Relaxed structures: R-3m B6O(01-12) on Pcca BiGaO3(001)

1 cell of B6O(01-12) on 1 of BiGaO3(001), with [01-1-1] along [010]; the film is strained by +0.8% and +0.2% in the plane and −0.2% along its normal. The learned potential PET-MAD placed the film on the substrate, for up to three pairs of terminations. DFT then relaxed up to 6 Å on each side of the interface, with the rest of the substrate held and the rest of the film rigid, and the same atoms of each slab alone.

The interface (60 B, 8 Bi, 8 Ga and 34 O atoms), relaxed in r2SCAN+rVV10:
110
Lattice="5.1431 0 0 0 5.4134 0 0 0 51.2" pbc="T T F"
O 3.397 3.028 6.733
Bi 4.869 4.145 7.743
Ga 2.709 2.04 8.074
O 0.915 2.176 8.391
O 3.631 0.543 8.663
O 3.619 3.261 9.359
O 0.881 4.848 9.854
Bi 5.062 1.34 10.161
Ga 2.452 4.161 10.504
O 1.88 2.678 11.517
O 3.313 5.403 11.577
Ga 2.572 1.353 12.63
Bi 0 4.06 12.895
O 1.187 0.512 13.516
O 3.956 2.194 13.516
O 1.187 3.219 14.524
O 3.956 4.901 14.524
Bi 0 1.353 15.145
Ga 2.572 4.06 15.41
O 1.854 0 16.489
O 3.289 2.707 16.489
Ga 2.572 1.353 17.569
Bi 0 4.06 17.834
O 3.956 0.512 18.455
O 1.187 2.194 18.455
O 3.956 3.219 19.463
O 1.187 4.901 19.463
Bi 0 1.353 20.084
Ga 2.572 4.06 20.349
O 1.877 2.683 21.401
O 3.274 5.399 21.442
Ga 2.593 1.364 22.491
Bi 5.097 4.011 22.794
O 1.188 0.497 23.348
O 3.993 2.14 23.394
O 1.274 3.175 24.321
O 4.035 4.844 24.459
Bi 0.155 1.314 24.955
Ga 2.552 4.06 25.432
O 2.021 0.397 25.989
B 4.229 1.898 26.983
B 2.685 1.04 27.069
B 2.814 2.832 27.089
O 4.889 4.623 27.477
B 4.292 0.414 27.895
B 4.33 3.397 27.904
B 1.796 1.941 28.304
B 0.112 1.919 28.368
B 2.761 0.499 28.786
B 2.781 3.355 28.78
O 2.149 4.632 29.231
B 4.298 1.028 29.583
B 4.313 2.815 29.589
B 2.788 1.927 29.818
B 1.431 4.629 30.533
B 5.051 0.105 30.785
B 5.057 3.734 30.791
O 2.067 1.924 31.123
B 1.452 0.634 31.574
B 1.455 3.212 31.574
B 2.429 4.63 32.044
B 4.121 4.629 32.011
B 5.096 0.632 32.479
B 5.096 3.214 32.483
O 4.479 1.922 32.924
B 1.496 0.108 33.274
B 1.492 3.736 33.27
B 5.115 4.63 33.524
B 3.759 1.923 34.231
B 2.236 1.031 34.483
B 2.235 2.814 34.481
O 4.394 4.629 34.829
B 3.778 0.505 35.273
B 3.775 3.341 35.274
B 1.301 1.923 35.71
B 4.752 1.923 35.743
B 2.276 0.507 36.182
B 2.276 3.339 36.179
O 1.659 4.629 36.624
B 3.815 1.029 36.97
B 3.819 2.815 36.973
B 2.295 1.923 37.223
B 0.939 4.629 37.93
B 4.558 0.107 38.18
B 4.559 3.737 38.182
O 1.574 1.922 38.529
B 0.955 0.634 38.973
B 0.958 3.212 38.972
B 1.931 4.63 39.443
B 3.624 4.629 39.409
B 4.599 0.632 39.878
B 4.599 3.214 39.882
O 3.971 1.923 40.312
B 1.005 0.115 40.673
B 1.003 3.732 40.672
B 4.625 4.63 40.904
B 3.257 1.924 41.624
B 1.74 1.045 41.875
B 1.74 2.804 41.873
O 3.892 4.63 42.194
B 3.281 0.481 42.642
B 3.277 3.368 42.638
B 0.781 1.926 43.11
B 4.276 1.926 43.142
B 1.704 0.43 43.576
B 1.705 3.419 43.576
O 1.095 4.632 43.923
B 3.208 1.117 44.241
B 3.207 2.734 44.236
B 1.83 1.927 44.501

The strained slab of R-3m B6O(01-12) alone (60 B and 10 O atoms), relaxed in r2SCAN+rVV10:
70
Lattice="5.1431 0 0 0 5.4134 0 0 0 30.72" pbc="T T F"
B 4.229 1.909 6.598
B 2.873 1.111 6.843
B 2.873 2.707 6.843
O 4.952 4.616 7.125
B 4.363 0.413 7.497
B 4.363 3.405 7.497
B 0.151 1.909 7.983
B 1.807 1.909 7.957
B 2.793 0.465 8.433
B 2.794 3.353 8.433
O 2.174 4.616 8.88
B 4.335 1.026 9.201
B 4.335 2.792 9.201
B 2.813 1.909 9.459
B 1.446 4.616 10.172
B 5.069 0.095 10.414
B 5.07 3.721 10.415
O 2.089 1.909 10.762
B 1.466 0.62 11.207
B 1.47 3.198 11.207
B 4.135 4.616 11.644
B 2.443 4.616 11.677
B 5.11 0.618 12.112
B 5.11 3.2 12.116
O 4.494 1.909 12.557
B 1.511 0.095 12.907
B 1.507 3.722 12.903
B 5.129 4.616 13.157
B 3.774 1.909 13.864
B 2.251 1.017 14.116
B 2.25 2.8 14.114
O 4.409 4.615 14.462
B 3.793 0.491 14.906
B 3.789 3.327 14.906
B 1.315 1.909 15.343
B 4.766 1.909 15.376
B 2.29 0.493 15.816
B 2.29 3.325 15.812
O 1.673 4.615 16.257
B 3.83 1.015 16.603
B 3.834 2.801 16.606
B 2.309 1.91 16.856
B 0.954 4.616 17.563
B 4.573 0.093 17.813
B 4.574 3.724 17.815
O 1.589 1.909 18.162
B 0.969 0.62 18.606
B 0.972 3.198 18.605
B 3.638 4.616 19.042
B 1.946 4.616 19.076
B 4.613 0.618 19.511
B 4.613 3.2 19.515
O 3.985 1.909 19.945
B 1.019 0.102 20.306
B 1.017 3.718 20.304
B 4.639 4.617 20.537
B 3.271 1.91 21.257
B 1.754 1.031 21.508
B 1.754 2.79 21.506
O 3.906 4.617 21.827
B 3.295 0.468 22.275
B 3.292 3.354 22.271
B 0.795 1.912 22.743
B 4.29 1.913 22.775
B 1.718 0.417 23.208
B 1.72 3.405 23.208
O 1.11 4.618 23.556
B 3.223 1.103 23.874
B 3.222 2.721 23.869
B 1.844 1.913 24.134
